Relaxed structures from a DFT study of interstitial H near the interface of SiO2 on the polar faces of 4H-SiC

They can include metastable forms and reference structures, such as a clean host or a free molecule. Learned potentials proposed many of the starting structures, and made any amorphous part.

A periodic cell (C91H9O63Si120, net moment 1 μB), relaxed in r2SCAN:
283
Lattice="11.0972 0 0 -0.4268 11.089 0 -0.8096 0.6209 25.9901" pbc="T T T"
C 4.059 4.634 0.501
C 4.93 1.633 0.643
C 3.169 7.625 0.623
C 7.959 1.04 0.73
C 0.97 5.301 0.722
C 6.156 6.862 0.695
C 8.274 9.027 0.696
C 10.848 0.111 0.756
C 1.884 2.381 0.753
C 10.011 3.051 0.778
C 7.031 3.889 0.772
C 9.181 6.066 0.809
C 0.181 8.288 0.797
C 5.301 9.815 0.777
C 2.315 10.56 0.752
Si 3.624 2.897 1.229
Si 2.752 5.853 1.165
Si 6.594 2.174 1.342
Si 5.736 5.129 1.289
Si 7.852 7.321 1.346
Si 4.875 8.084 1.328
Si 1.893 8.818 1.337
Si 7.031 10.32 1.264
Si 1.457 0.661 1.373
Si 0.603 3.578 1.377
Si 8.736 4.316 1.384
Si -0.227 6.585 1.429
Si 9.981 9.499 1.371
Si 4.031 11.042 1.356
Si 9.631 1.364 1.488
C 2.749 5.843 3.121
C 6.592 2.15 3.23
C 3.618 2.898 3.158
C 5.727 5.111 3.19
C 7.874 7.318 3.229
C 4.876 8.071 3.212
C 1.903 8.805 3.226
C 7.032 10.311 3.186
C 4.033 11.035 3.236
C 1.466 0.668 3.254
C 9.6 1.387 3.324
C 0.617 3.608 3.256
C 8.734 4.355 3.257
C -0.223 6.571 3.283
C 9.998 9.52 3.253
Si 5.308 3.386 3.838
Si 2.339 4.125 3.817
Si 4.447 6.34 3.819
Si 1.495 7.072 3.846
Si 6.59 8.57 3.832
Si 6.169 0.428 3.856
Si 3.183 1.178 3.852
Si 0.208 1.895 3.915
Si 8.297 2.632 3.885
Si 10.443 4.843 3.887
Si 7.436 5.594 3.85
Si 9.58 7.804 3.884
Si 3.605 9.306 3.86
Si 0.617 10.026 3.875
Si 8.724 10.75 3.893
C 5.311 3.381 5.74
C 2.341 4.125 5.73
C 7.44 5.596 5.743
C 4.452 6.343 5.725
C 1.492 7.073 5.744
C 6.588 8.565 5.733
C 6.168 0.417 5.75
C 3.182 1.173 5.756
C 0.199 1.897 5.791
C 8.295 2.631 5.767
C 10.441 4.849 5.766
C 9.583 7.807 5.767
C 3.606 9.304 5.756
C 0.62 10.03 5.771
C 8.723 10.755 5.775
Si 1.48 0.669 6.401
Si 9.577 1.396 6.385
Si 6.584 2.138 6.376
Si 3.611 2.893 6.384
Si 0.638 3.629 6.38
Si 8.726 4.361 6.371
Si 5.728 5.111 6.359
Si 2.761 5.844 6.38
Si -0.218 6.579 6.37
Si 7.863 7.328 6.362
Si 4.883 8.067 6.369
Si 1.906 8.798 6.388
Si 10.009 9.532 6.397
Si 7.014 10.278 6.394
Si 4.035 11.026 6.388
C 8.729 4.36 8.25
C 5.725 5.114 8.244
C -0.214 6.584 8.248
C 7.861 7.334 8.239
C 1.477 0.672 8.292
C 9.576 1.394 8.258
C 6.58 2.129 8.26
C 3.612 2.888 8.285
C 0.643 3.63 8.259
C 2.758 5.844 8.28
C 4.885 8.066 8.266
C 1.905 8.799 8.279
C 10.01 9.537 8.282
C 7.013 10.282 8.287
C 4.033 11.023 8.286
Si 6.991 3.86 8.841
Si 9.161 6.117 8.831
Si 7.873 0.92 8.918
Si 4.881 1.654 8.94
Si 1.908 2.404 8.926
Si 10.037 3.109 8.854
Si 4.032 4.611 8.92
Si 1.051 5.349 8.913
Si 6.163 6.834 8.891
Si 3.187 7.568 8.918
Si 0.196 8.303 8.904
Si 8.295 9.048 8.906
Si 5.307 9.786 8.923
Si 2.33 10.525 8.918
Si -0.666 11.269 8.911
C 10.049 3.098 10.716
C 6.983 3.852 10.693
C 9.16 6.122 10.681
C 7.876 0.925 10.83
C 1.906 2.412 10.834
C 4.036 4.613 10.828
C 1.049 5.346 10.824
C 6.164 6.833 10.79
C 3.191 7.571 10.826
C 0.191 8.299 10.796
C 8.294 9.048 10.802
C 5.308 9.787 10.829
C 2.325 10.527 10.807
C -0.67 11.277 10.804
C 4.878 1.654 10.871
Si 8.73 4.358 11.112
Si 1.47 0.678 11.416
Si 5.769 5.096 11.398
Si -0.26 6.565 11.406
Si 7.88 7.302 11.397
Si 1.894 8.803 11.426
Si 10.011 9.546 11.405
Si 7.018 10.283 11.448
Si 9.585 1.429 11.46
Si 6.604 2.167 11.458
Si 3.599 2.904 11.505
Si 0.602 3.625 11.463
Si 2.762 5.847 11.462
Si 4.899 8.063 11.47
Si 4.02 11.001 11.484
C 8.736 4.342 12.837
C 1.474 0.68 13.274
C 5.813 5.083 13.28
C -0.288 6.537 13.31
C 7.898 7.274 13.296
C 1.875 8.8 13.302
C 10.014 9.562 13.276
C 7.018 10.283 13.338
C 9.582 1.456 13.44
C 6.617 2.179 13.393
C 0.562 3.629 13.418
C 2.78 5.862 13.369
C 4.916 8.058 13.415
C 4.017 10.983 13.407
C 3.58 2.924 13.47
Si 7.633 5.441 13.812
Si 8.353 2.882 13.895
Si 10.193 4.796 13.864
Si 4.551 6.302 13.934
Si 1.418 7.076 13.908
Si 9.593 7.819 13.862
Si 0.615 10.049 13.897
Si 8.726 10.781 13.942
Si 6.165 0.431 13.974
Si 3.161 1.15 13.971
Si 0.223 1.877 14.002
Si 5.345 3.415 13.973
Si 6.659 8.53 13.975
Si 3.554 9.219 14.041
Si 2.244 4.198 14.052
C 8.716 4.41 15.162
H 1.258 7.152 15.355
O 9.534 7.953 15.494
O 0.669 10.218 15.545
O 6.049 0.435 15.59
O 2.957 1.032 15.604
O 5.507 3.626 15.607
O 4.787 6.166 15.565
O 6.984 8.57 15.61
O 8.731 10.526 15.576
O 0.428 1.666 15.665
O 1.99 4.483 15.67
O 3.325 8.946 15.659
Si 8.482 9.015 16.145
Si 1.53 0.551 16.233
H 8.696 4.452 16.248
Si 5.181 4.915 16.533
H 10.391 1.754 17.098
Si 2.394 5.134 17.108
O 2.439 6.752 17.105
Si 3.078 8.248 17.119
Si 6.211 0.75 17.152
O 7.436 1.789 17.318
O 3.875 4.569 17.421
O 6.27 5.284 17.665
O 8.748 8.966 17.713
O 4.873 1.455 17.753
O 4.541 8.176 17.79
O 1.222 11.514 17.834
O 6.072 10.409 17.874
O 10.003 1.529 17.956
O 2.096 9.118 18.07
O 1.494 4.578 18.333
Si 8.594 2.154 18.387
O 8.714 3.776 18.523
Si 5.571 9.069 18.643
O 8.928 6.481 18.698
Si 8.383 7.991 18.947
Si 1.474 10.333 18.946
H 0.434 7.146 19.146
O 6.772 8.072 19.059
Si 4.548 2.215 19.153
O 2.984 2.6 19.289
Si 5.874 5.04 19.261
O 5.48 3.484 19.419
Si 8.691 5.078 19.489
O 0.055 10.028 19.647
Si 1.874 3.703 19.659
H 4.823 5.937 19.733
O 8.146 1.451 19.777
O 4.836 9.553 19.983
O 7.218 5.23 20.146
O 0.517 2.999 20.199
O 2.494 10.675 20.18
O 4.963 1.163 20.299
O 9.044 8.588 20.282
O 9.794 4.876 20.645
Si 4.049 10.766 20.678
Si 10.087 9.697 20.817
O 2.426 4.653 20.882
Si 8.659 1.169 21.278
Si -0.526 3.607 21.296
O 9.246 10.99 21.311
O 9.51 2.481 21.726
O 1.052 6.704 21.76
O -0.229 9.035 22.074
O 7.343 0.932 22.212
Si 1.645 5.251 22.18
O 4.514 10.665 22.228
O 0.401 4.224 22.498
Si 0.192 7.646 22.758
Si 5.617 11.522 23.069
O 9.962 6.804 23.201
O 2.527 5.512 23.512
O 5.216 1.57 23.832
O 8.831 4.463 24.095
O 1.137 7.923 24.05
O 4.108 3.702 24.222
O 9.765 2.035 24.313
O 5.079 5.991 24.308
O 3.934 8.182 24.265
O 6.676 8.246 24.275
O 2.388 10.119 24.331
O 8.706 10.377 24.328
O 6.157 10.653 24.307
O -0.002 11.238 24.328
O 2.617 1.587 24.363
Si 9.588 5.881 24.468
Si 3.677 5.178 24.607
Si 4.071 2.206 24.749
Si 5.319 7.514 24.817
Si 2.44 8.563 24.764
Si 7.314 9.671 24.833
Si 1.497 11.32 24.899
Si 9.631 11.627 24.882
Si 8.797 3.124 25.041
O 7.445 2.142 25.321
O -0.095 5.666 25.281
O 8.547 6.767 25.35
H 0.993 3.014 25.648
H 6.252 4.497 25.667
H -0.648 8.862 25.691
H 4.459 10.447 25.675

A periodic cell (C91H9O63Si120, net moment 1 μB), relaxed in r2SCAN:
283
Lattice="11.0972 0 0 -0.4268 11.089 0 -0.8096 0.6209 25.9901" pbc="T T T"
C 4.061 4.63 0.495
C 4.93 1.63 0.634
C 3.166 7.621 0.622
C 10.848 0.108 0.746
C 7.958 1.039 0.733
C 1.89 2.379 0.744
C 0.975 5.296 0.717
C 6.158 6.857 0.689
C 8.275 9.025 0.692
C 2.315 10.556 0.746
C 10.011 3.052 0.758
C 7.029 3.887 0.766
C 9.184 6.065 0.791
C 0.182 8.287 0.792
C 5.3 9.811 0.775
Si 3.628 2.893 1.232
Si 2.76 5.848 1.173
Si 6.589 2.174 1.345
Si 5.735 5.125 1.297
Si 7.852 7.319 1.343
Si 4.878 8.079 1.334
Si 1.892 8.817 1.34
Si 7.03 10.316 1.275
Si 1.455 0.662 1.374
Si 0.606 3.567 1.376
Si 8.735 4.314 1.373
Si -0.226 6.584 1.425
Si 9.98 9.498 1.374
Si 4.031 11.04 1.356
Si 9.637 1.362 1.489
C 2.751 5.836 3.118
C 6.59 2.146 3.226
C 3.616 2.893 3.158
C 0.616 3.605 3.249
C 8.736 4.351 3.246
C 5.727 5.107 3.191
C 7.876 7.312 3.224
C 4.876 8.068 3.211
C 1.904 8.799 3.224
C 7.033 10.303 3.186
C 4.034 11.033 3.232
C 1.468 0.661 3.251
C 9.599 1.386 3.321
C -0.225 6.569 3.275
C 9.999 9.52 3.252
Si 5.308 3.38 3.833
Si 2.335 4.12 3.816
Si 7.438 5.587 3.848
Si 4.447 6.337 3.815
Si 1.495 7.063 3.845
Si 6.589 8.565 3.829
Si 6.172 0.421 3.855
Si 3.182 1.171 3.851
Si 0.208 1.89 3.904
Si 8.295 2.624 3.883
Si 10.446 4.839 3.881
Si 9.581 7.799 3.879
Si 3.606 9.302 3.86
Si 0.62 10.021 3.874
Si 8.722 10.75 3.891
C 6.168 0.407 5.75
C 5.311 3.37 5.738
C 2.342 4.114 5.729
C 7.441 5.587 5.74
C 4.452 6.332 5.723
C 1.491 7.064 5.741
C 6.59 8.554 5.732
C 3.183 1.161 5.756
C 0.2 1.888 5.785
C 8.296 2.624 5.764
C 10.441 4.84 5.762
C 9.583 7.798 5.764
C 3.606 9.293 5.755
C 0.62 10.02 5.77
C 8.723 10.746 5.774
Si 1.48 0.66 6.398
Si 9.578 1.388 6.381
Si 6.585 2.13 6.374
Si 3.611 2.883 6.381
Si 0.639 3.62 6.376
Si 8.726 4.353 6.368
Si 5.729 5.102 6.356
Si 2.76 5.835 6.377
Si -0.217 6.569 6.367
Si 7.864 7.318 6.36
Si 4.884 8.057 6.367
Si 1.907 8.789 6.385
Si 10.009 9.523 6.394
Si 7.014 10.269 6.391
Si 4.036 11.016 6.386
C 5.729 5.109 8.245
C -0.212 6.58 8.249
C 7.864 7.329 8.241
C 1.48 0.667 8.293
C 9.578 1.39 8.259
C 6.583 2.125 8.262
C 3.614 2.883 8.287
C 0.644 3.625 8.259
C 8.732 4.355 8.251
C 2.76 5.839 8.28
C 4.888 8.062 8.267
C 1.908 8.794 8.281
C 10.012 9.533 8.283
C 7.016 10.276 8.287
C 4.036 11.018 8.288
Si 6.995 3.857 8.84
Si 9.163 6.112 8.831
Si 7.875 0.915 8.914
Si 4.884 1.65 8.938
Si 1.911 2.399 8.923
Si 10.039 3.106 8.853
Si 4.036 4.607 8.917
Si 1.054 5.344 8.909
Si 6.165 6.829 8.89
Si 3.19 7.564 8.915
Si 0.199 8.3 8.902
Si 8.297 9.044 8.905
Si 5.31 9.782 8.921
Si 2.333 10.522 8.916
Si -0.663 11.264 8.908
C 10.052 3.099 10.719
C 6.989 3.853 10.696
C 9.164 6.121 10.686
C 7.881 0.925 10.832
C 1.911 2.411 10.835
C 4.041 4.612 10.83
C 1.054 5.345 10.826
C 6.169 6.831 10.794
C 3.195 7.57 10.828
C 0.196 8.298 10.797
C 8.297 9.049 10.806
C 5.312 9.786 10.834
C 2.33 10.527 10.812
C -0.665 11.275 10.805
C 4.884 1.651 10.871
Si 8.735 4.358 11.117
Si 1.474 0.678 11.416
Si 5.774 5.093 11.397
Si -0.256 6.564 11.403
Si 7.885 7.302 11.398
Si 1.899 8.801 11.422
Si 10.015 9.544 11.403
Si 7.023 10.282 11.448
Si 9.592 1.428 11.455
Si 6.608 2.168 11.453
Si 3.606 2.902 11.499
Si 0.605 3.622 11.46
Si 2.768 5.846 11.457
Si 4.905 8.061 11.468
Si 4.026 11.002 11.482
C 8.741 4.342 12.847
C 1.48 0.677 13.281
C 5.817 5.081 13.286
C -0.282 6.536 13.311
C 7.902 7.274 13.303
C 1.881 8.797 13.304
C 10.018 9.56 13.28
C 7.022 10.283 13.348
C 9.587 1.455 13.441
C 6.623 2.18 13.391
C 0.569 3.627 13.423
C 2.786 5.86 13.373
C 4.921 8.056 13.423
C 4.026 10.985 13.417
C 3.585 2.92 13.473
Si 7.637 5.442 13.818
Si 8.358 2.876 13.898
Si 10.203 4.796 13.868
Si 4.557 6.3 13.932
Si 1.422 7.074 13.904
Si 9.6 7.816 13.857
Si 0.62 10.044 13.895
Si 8.733 10.783 13.94
Si 6.175 0.438 13.975
Si 3.165 1.149 13.973
Si 0.226 1.875 13.996
Si 5.35 3.411 13.964
Si 2.253 4.194 14.042
Si 6.663 8.53 13.977
Si 3.559 9.223 14.032
C 8.725 4.403 15.17
H 1.261 7.148 15.353
O 9.542 7.949 15.498
O 0.672 10.207 15.55
O 6.077 0.482 15.603
O 2.956 1.032 15.613
O 5.507 3.613 15.612
O 4.796 6.162 15.576
O 6.99 8.574 15.622
O 8.741 10.531 15.583
O 0.418 1.656 15.671
O 2.018 4.474 15.673
O 3.328 8.97 15.661
Si 8.493 9.016 16.133
Si 1.527 0.545 16.225
H 8.71 4.444 16.258
Si 5.191 4.905 16.525
H 10.37 1.724 17.045
Si 2.414 5.154 17.086
O 2.461 6.765 17.104
Si 3.082 8.267 17.106
Si 6.21 0.801 17.159
O 7.418 1.868 17.377
O 3.888 4.584 17.443
O 6.274 5.249 17.692
O 8.769 8.963 17.712
O 4.865 1.498 17.763
O 4.548 8.212 17.783
O 1.208 11.5 17.836
O 10.015 1.558 17.934
O 6.08 10.462 17.892
O 2.088 9.101 18.082
O 1.495 4.63 18.322
Si 8.613 2.133 18.422
Si 5.565 9.112 18.634
O 8.8 3.751 18.732
O 8.928 6.498 18.784
Si 1.467 10.323 18.942
Si 8.37 8.036 18.954
O 6.765 8.103 19.055
Si 4.496 2.224 19.164
O 2.917 2.584 19.274
Si 5.777 5.059 19.262
O 5.386 3.517 19.489
Si 8.572 5.116 19.516
Si 1.856 3.735 19.624
H 4.757 6.001 19.703
O 0.051 10.007 19.659
O 8.175 1.375 19.782
O 4.832 9.576 19.981
O 0.425 3.116 20.136
O 7.125 5.258 20.178
O 2.475 10.668 20.186
O 4.917 1.177 20.309
O 9.027 8.603 20.304
Si 4.027 10.771 20.69
Si -1 9.692 20.84
O 2.429 4.621 20.88
O 9.669 4.965 20.86
Si 8.644 1.121 21.299
Si -0.506 3.546 21.368
O 9.284 10.993 21.356
H 9.661 5.67 21.566
O 9.471 2.484 21.704
O 1.032 6.659 21.726
O -0.239 8.987 22.082
O 7.327 0.909 22.207
Si 1.687 5.239 22.185
O 4.497 10.663 22.233
O 0.42 4.204 22.511
Si 0.21 7.609 22.762
O 9.968 6.677 23.103
Si 5.597 11.514 23.087
O 2.546 5.523 23.501
O 5.212 1.583 23.82
O 1.139 7.874 24.043
O 8.85 4.435 24.055
O 4.078 3.694 24.197
O 2.62 1.562 24.341
O 9.75 2.017 24.284
O 5.085 5.984 24.294
O 3.925 8.166 24.257
O 6.669 8.245 24.261
O 2.351 10.09 24.305
O 8.695 10.372 24.309
O 6.147 10.644 24.308
O -0.009 11.235 24.313
Si 9.588 5.846 24.477
Si 3.69 5.171 24.624
Si 4.061 2.202 24.753
Si 5.317 7.508 24.821
Si 2.437 8.549 24.778
Si 7.309 9.666 24.84
Si 1.49 11.306 24.901
Si 9.626 11.616 24.884
Si 8.79 3.104 25.04
O 7.439 2.133 25.31
O -0.086 5.683 25.259
O 8.552 6.762 25.316
H 1.003 3.01 25.639
H 6.251 4.494 25.662
H -0.649 8.869 25.687
H 4.456 10.442 25.673

A periodic cell (C91H9O63Si120, charge -1), relaxed in r2SCAN:
283
Lattice="11.0972 0 0 -0.4268 11.089 0 -0.8096 0.6209 25.9901" pbc="T T T"
C 4.033 4.632 0.501
C 3.149 7.628 0.625
C 7.94 1.042 0.736
C 4.91 1.635 0.654
C 0.948 5.301 0.724
C 6.134 6.861 0.695
C 8.256 9.023 0.707
C 10.829 0.109 0.77
C 1.863 2.382 0.762
C 9.991 3.051 0.789
C 7.011 3.891 0.773
C 9.165 6.069 0.81
C 0.164 8.291 0.804
C 5.281 9.818 0.788
C 2.297 10.563 0.761
Si 3.603 2.9 1.233
Si 2.732 5.854 1.163
Si 6.575 2.176 1.345
Si 5.712 5.129 1.283
Si 7.832 7.319 1.348
Si 4.856 8.086 1.328
Si 1.877 8.821 1.341
Si 7.014 10.321 1.266
Si 1.437 0.662 1.379
Si 0.583 3.58 1.381
Si 8.718 4.319 1.383
Si -0.245 6.586 1.431
Si 9.963 9.499 1.378
Si 4.012 11.045 1.364
Si 9.614 1.366 1.494
C 2.734 5.848 3.125
C 6.579 2.156 3.236
C 3.603 2.903 3.165
C 5.711 5.115 3.191
C 7.859 7.322 3.234
C 4.862 8.076 3.216
C 1.89 8.81 3.232
C 7.019 10.316 3.191
C 4.019 11.041 3.245
C 1.453 0.673 3.262
C 9.586 1.392 3.331
C 0.603 3.613 3.263
C 8.719 4.362 3.26
C -0.236 6.576 3.288
C 9.985 9.524 3.262
Si 5.294 3.392 3.842
Si 2.325 4.131 3.821
Si 4.433 6.345 3.822
Si 6.577 8.576 3.835
Si 6.157 0.434 3.861
Si 3.17 1.184 3.858
Si 0.195 1.901 3.921
Si 8.284 2.638 3.889
Si 10.43 4.849 3.89
Si 7.421 5.599 3.853
Si 1.483 7.077 3.851
Si 9.567 7.808 3.888
Si 3.592 9.312 3.866
Si 0.604 10.031 3.881
Si 8.711 10.755 3.899
C 5.303 3.39 5.745
C 2.333 4.135 5.736
C 7.431 5.604 5.746
C 4.444 6.352 5.729
C 1.484 7.082 5.749
C 6.58 8.574 5.737
C 6.16 0.426 5.755
C 3.174 1.182 5.763
C 0.191 1.906 5.797
C 8.287 2.641 5.771
C 10.433 4.859 5.77
C 9.574 7.815 5.772
C 3.598 9.313 5.762
C 0.612 10.038 5.777
C 8.714 10.763 5.781
Si 1.473 0.678 6.409
Si 9.57 1.405 6.39
Si 6.576 2.148 6.382
Si 3.604 2.903 6.391
Si 0.631 3.639 6.385
Si 8.718 4.371 6.376
Si 5.72 5.121 6.365
Si 2.754 5.854 6.386
Si -0.225 6.588 6.375
Si 7.855 7.337 6.366
Si 4.875 8.076 6.375
Si 1.899 8.808 6.394
Si 10.002 9.541 6.403
Si 7.006 10.287 6.4
Si 4.028 11.036 6.395
C 5.721 5.127 8.248
C 7.857 7.347 8.242
C 1.476 0.684 8.298
C 9.573 1.406 8.262
C 6.577 2.142 8.265
C 3.61 2.9 8.29
C 0.64 3.643 8.262
C 8.726 4.373 8.252
C 2.755 5.857 8.284
C -0.216 6.597 8.251
C 4.882 8.079 8.271
C 1.903 8.812 8.285
C 10.007 9.55 8.287
C 7.01 10.295 8.291
C 4.031 11.036 8.292
Si 6.989 3.874 8.846
Si 9.159 6.13 8.835
Si 7.871 0.934 8.925
Si 1.907 2.417 8.934
Si 10.036 3.122 8.859
Si 4.03 4.624 8.928
Si 1.049 5.363 8.919
Si 6.16 6.847 8.898
Si 3.184 7.582 8.928
Si 0.195 8.317 8.912
Si 8.293 9.062 8.913
Si 5.305 9.8 8.932
Si 2.33 10.538 8.928
Si -0.667 11.282 8.918
Si 4.879 1.667 8.951
C 10.053 3.115 10.717
C 6.985 3.868 10.695
C 9.163 6.14 10.682
C 7.879 0.943 10.833
C 1.909 2.43 10.838
C 4.037 4.628 10.833
C 1.052 5.364 10.826
C 6.166 6.85 10.793
C 3.192 7.588 10.834
C 0.195 8.316 10.802
C 8.298 9.065 10.806
C 5.311 9.804 10.836
C 2.332 10.542 10.815
C -0.666 11.294 10.807
C 4.881 1.669 10.879
Si 8.733 4.374 11.114
Si 1.477 0.694 11.424
Si 5.772 5.112 11.404
Si -0.256 6.581 11.413
Si 7.883 7.319 11.402
Si 1.898 8.821 11.442
Si 10.016 9.564 11.413
Si 9.589 1.447 11.468
Si 6.607 2.185 11.468
Si 3.602 2.921 11.52
Si 0.606 3.644 11.471
Si 2.764 5.863 11.472
Si 4.902 8.081 11.48
Si 7.022 10.3 11.456
Si 4.027 11.018 11.505
C 8.743 4.361 12.835
C 1.488 0.7 13.271
C 5.819 5.103 13.279
C -0.281 6.557 13.313
C 7.905 7.293 13.294
C 1.881 8.822 13.318
C 10.023 9.583 13.28
C 7.029 10.302 13.34
C 9.593 1.478 13.439
C 6.626 2.202 13.393
C 0.571 3.654 13.414
C 2.786 5.881 13.375
C 4.923 8.078 13.418
C 4.032 11.002 13.431
C 3.588 2.943 13.479
Si 7.642 5.457 13.816
Si 8.362 2.905 13.904
Si 10.197 4.813 13.87
Si 4.558 6.321 13.94
Si 1.424 7.095 13.92
Si 9.6 7.839 13.862
Si 0.623 10.08 13.917
Si 8.737 10.805 13.939
Si 6.187 0.457 14.002
Si 3.17 1.169 13.992
Si 0.241 1.902 14.007
Si 5.356 3.437 13.984
Si 6.668 8.549 13.976
Si 2.25 4.217 14.069
Si 3.562 9.236 14.064
C 8.72 4.429 15.161
H 1.264 7.16 15.368
O 9.543 7.975 15.491
O 6.135 0.485 15.61
O 2.97 1.048 15.618
O 0.471 1.719 15.636
O 5.53 3.661 15.609
O 4.798 6.193 15.563
O 6.999 8.586 15.605
O 0.662 10.267 15.559
O 8.744 10.55 15.576
O 2.003 4.502 15.683
O 3.333 8.939 15.674
Si 8.491 9.033 16.149
H 8.695 4.44 16.247
Si 1.524 0.61 16.258
Si 5.204 4.95 16.542
H 9.691 0.825 17.046
Si 2.411 5.13 17.139
O 2.445 6.752 17.126
Si 3.088 8.249 17.147
Si 6.383 0.768 17.189
O 7.62 1.743 17.374
O 3.904 4.589 17.421
O 6.288 5.357 17.651
O 8.778 9.01 17.709
O 1.699 0.447 17.849
O 10.008 1.281 17.832
O 5.026 1.439 17.797
O 4.551 8.185 17.815
O 6.159 10.362 17.822
O 2.091 9.116 18.081
O 8.628 3.835 18.284
O 1.544 4.546 18.369
Si 8.815 2.166 18.544
O 9.024 6.513 18.579
Si 5.628 9.069 18.629
Si 8.435 7.984 18.915
O 6.82 8.051 19.032
Si 1.504 10.354 18.955
Si 4.71 2.228 19.174
O 3.161 2.646 19.252
Si 5.992 5.067 19.262
Si 8.789 5.067 19.313
O 5.636 3.503 19.423
H 9.898 2.593 19.592
Si 2.009 3.67 19.683
O 0.097 10.047 19.677
O 7.997 1.408 19.816
H 4.928 5.922 19.782
O 4.924 9.592 19.974
O 7.365 5.295 20.083
O 2.557 10.681 20.164
O 0.795 2.81 20.279
O 9.103 8.553 20.256
O 5.024 1.19 20.368
O 9.94 4.793 20.405
Si 4.104 10.779 20.675
Si -1.002 9.7 20.812
O 2.488 4.68 20.89
Si -0.532 3.417 21.051
Si 8.617 1.155 21.278
O 9.208 10.958 21.295
O 9.5 2.425 21.801
O 1.037 6.681 21.758
Si 1.568 5.183 22.14
O -0.231 9.031 22.082
O 4.515 10.631 22.241
O 7.345 0.898 22.286
O 0.324 4.161 22.341
Si 0.186 7.63 22.743
Si 5.602 11.497 23.091
O 9.948 6.803 23.202
O 2.425 5.421 23.526
O 5.181 1.534 23.856
O 1.127 7.911 24.048
O 8.783 4.478 24.122
O 4.127 3.7 24.242
O 5.009 6.003 24.294
O 3.917 8.213 24.271
O 6.659 8.232 24.283
O 2.36 10.128 24.338
O 8.679 10.38 24.344
O -0.028 11.232 24.343
O 2.585 1.603 24.384
O 9.761 2.046 24.353
O 6.117 10.632 24.352
Si 9.571 5.882 24.463
Si 3.617 5.163 24.585
Si 4.051 2.203 24.757
Si 5.288 7.514 24.812
Si 2.416 8.57 24.76
Si 7.294 9.661 24.842
Si 1.471 11.329 24.905
Si 9.606 11.63 24.89
Si 8.775 3.131 25.046
O 7.421 2.146 25.329
O -0.118 5.653 25.287
O 8.551 6.791 25.357
H 0.971 3.016 25.657
H 6.229 4.497 25.668
H -0.664 8.866 25.698
H 4.438 10.452 25.686
